Relaxed point defects in Zn2In2S5 (R3m)

Each is one defect in a periodic cell, named by the atoms that it adds and removes. Nearby atoms may have rearranged, and its site needn't be the most stable one. Unless it was free, the lattice is the bulk crystal's, which may come from another functional.

One S vacancy (In14S34Zn14, charge +2), relaxed in r2SCAN+rVV10:
62
Lattice="-9.6607 3.3466 0 -1.9321 10.0397 0 -1.9321 -1.1155 -15.1642" pbc="T T T"
Zn -7.776 2.201 -15.141
Zn -3.883 2.28 -15.139
Zn -5.81 5.639 -15.141
Zn -11.631 8.912 -15.136
Zn -7.691 8.917 -15.144
Zn -13.477 12.253 -15.136
Zn -9.677 5.592 -14.462
S -5.809 1.115 -14.354
S -7.721 4.452 -14.262
S -3.903 4.487 -14.301
S -5.776 7.837 -14.294
S -11.596 11.128 -14.261
S -11.643 4.455 -14.239
S -9.665 7.854 -14.234
In -5.812 1.119 -11.875
In -3.889 4.472 -11.814
In -5.825 7.812 -11.805
In -11.621 11.164 -11.757
In -2.006 1.115 -11.681
In -7.7 4.438 -11.713
In -9.67 7.867 -11.681
S -7.722 2.194 -10.772
S -3.946 2.263 -10.755
S -9.667 5.579 -10.81
S -11.648 8.931 -10.751
S -3.902 8.908 -10.75
S -7.709 8.974 -10.752
S -5.79 5.604 -10.747
S -11.578 11.15 -8.156
S -1.914 1.137 -8.098
S -7.713 4.441 -8.058
S -3.873 4.443 -8.062
S -9.651 7.808 -8.062
S -5.758 1.094 -8.047
S -5.773 7.803 -8.024
Zn -7.703 2.198 -7.535
Zn -9.634 5.574 -7.501
Zn -5.785 5.571 -7.474
Zn -11.595 8.925 -7.539
Zn -7.705 8.914 -7.474
Zn -3.821 8.941 -7.533
Zn -3.837 2.228 -7.44
S -7.701 2.074 -5.042
S -3.847 2.224 -4.962
S -2.049 5.636 -5.043
S -3.727 9.01 -5.044
S -9.596 5.606 -4.948
S -5.832 5.59 -4.945
S -7.708 8.853 -4.94
In -7.719 4.265 -3.908
In -9.809 7.896 -3.906
In -5.615 7.891 -3.913
In -3.883 4.437 -3.659
In -7.685 11.126 -3.654
In -1.913 1.147 -3.649
In -11.579 11.146 -3.616
S -9.597 3.386 -2.209
S -5.847 3.375 -2.211
S -1.859 3.377 -2.209
S -3.926 6.704 -2.213
S -9.628 9.961 -2.209
S -5.789 9.972 -2.213

One S vacancy (In14S34Zn14), relaxed in r2SCAN+rVV10:
62
Lattice="-9.6607 3.3466 0 -1.9321 10.0397 0 -1.9321 -1.1155 -15.1642" pbc="T T T"
Zn -3.852 2.212 -15.058
Zn -7.738 2.258 -15.06
Zn -5.819 5.55 -15.068
Zn -11.584 8.923 -15.066
Zn -7.763 8.927 -15.066
Zn -3.881 8.93 -15.066
S -11.561 4.472 -14.399
S -7.79 4.49 -14.402
S -9.673 7.758 -14.408
S -5.812 1.119 -14.242
S -3.874 4.463 -14.231
S -5.81 7.803 -14.25
S -11.605 11.15 -14.223
In -1.914 1.136 -11.964
In -7.765 4.494 -11.967
In -9.679 7.777 -11.977
In -5.811 7.822 -11.752
In -5.809 1.123 -11.738
In -3.884 4.465 -11.726
In -11.602 11.152 -11.718
S -3.819 2.198 -10.786
S -7.735 2.313 -10.789
S -9.672 5.585 -10.829
S -5.861 5.564 -10.784
S -11.548 8.889 -10.787
S -7.804 8.895 -10.796
S -3.882 8.991 -10.784
S -11.575 11.148 -8.08
S -5.767 1.108 -8.027
S -1.901 1.137 -7.981
S -7.71 4.453 -7.983
S -3.867 4.465 -8.032
S -9.642 7.807 -7.98
S -5.768 7.818 -8.018
Zn -11.582 8.922 -7.451
Zn -7.705 2.215 -7.448
Zn -3.839 2.243 -7.41
Zn -9.621 5.583 -7.421
Zn -5.786 5.591 -7.429
Zn -7.7 8.923 -7.429
Zn -3.821 8.936 -7.447
S -7.707 2.169 -4.958
S -1.972 5.59 -4.963
S -3.809 8.964 -4.959
S -3.857 2.233 -4.926
S -9.597 5.605 -4.864
S -5.838 5.603 -4.879
S -7.713 8.861 -4.883
In -7.722 4.357 -3.675
In -9.736 7.849 -3.678
In -5.697 7.859 -3.695
In -1.915 1.14 -3.611
In -3.88 4.458 -3.623
In -11.587 11.142 -3.629
In -7.71 11.132 -3.623
S -9.632 3.33 -2.155
S -5.815 3.342 -2.151
S -3.876 6.696 -2.158
S -9.667 10.002 -2.16
S -5.785 10.033 -2.156
S -1.925 3.373 -2.146
Zn -7.757 6.69 -1.279

One S vacancy (In14S34Zn14, charge +1, atomic moments summing to 0.5 μB), relaxed in r2SCAN+rVV10:
62
Lattice="-9.6607 3.3466 0 -1.9321 10.0397 0 -1.9321 -1.1155 -15.1642" pbc="T T T"
Zn -7.758 2.244 -15.103
Zn -3.863 2.244 -15.097
Zn -5.818 5.59 -15.104
Zn -11.603 8.921 -15.091
Zn -7.732 8.927 -15.106
Zn -3.863 8.929 -15.083
S -7.783 4.489 -14.359
S -5.813 1.124 -14.3
S -11.589 4.478 -14.313
S -3.888 4.475 -14.265
S -9.667 7.784 -14.335
S -5.806 7.815 -14.266
S -11.603 11.149 -14.243
In -7.76 4.48 -11.884
In -9.68 7.798 -11.856
In -5.818 1.12 -11.805
In -1.949 1.135 -11.825
In -3.901 4.467 -11.764
In -5.825 7.819 -11.766
In -11.611 11.154 -11.733
S -3.885 2.225 -10.766
S -7.733 2.273 -10.794
S -9.667 5.583 -10.79
S -5.85 5.577 -10.775
S -11.598 8.9 -10.776
S -7.776 8.93 -10.774
S -3.894 8.952 -10.764
S -11.572 11.144 -8.126
S -5.757 1.093 -8.035
S -1.899 1.14 -8.028
S -7.703 4.445 -8.004
S -3.867 4.454 -8.046
S -9.639 7.801 -8.005
S -5.764 7.81 -8.017
Zn -7.7 2.201 -7.501
Zn -11.582 8.919 -7.499
Zn -3.813 8.939 -7.494
Zn -3.835 2.236 -7.426
Zn -9.617 5.575 -7.439
Zn -5.779 5.581 -7.442
Zn -7.696 8.913 -7.44
S -7.697 2.108 -5.006
S -2.015 5.619 -5.006
S -3.752 8.993 -5.006
S -3.844 2.229 -4.946
S -9.578 5.614 -4.885
S -5.841 5.603 -4.896
S -7.702 8.842 -4.892
In -7.714 4.285 -3.793
In -9.786 7.888 -3.789
In -5.63 7.885 -3.801
In -1.903 1.148 -3.628
In -3.883 4.448 -3.643
In -11.576 11.147 -3.615
In -7.688 11.122 -3.641
S -5.829 3.349 -2.185
S -9.611 3.359 -2.168
S -1.895 3.38 -2.178
S -3.894 6.703 -2.185
S -9.643 9.985 -2.177
S -5.773 10.003 -2.185
Zn -7.773 6.706 -0.234
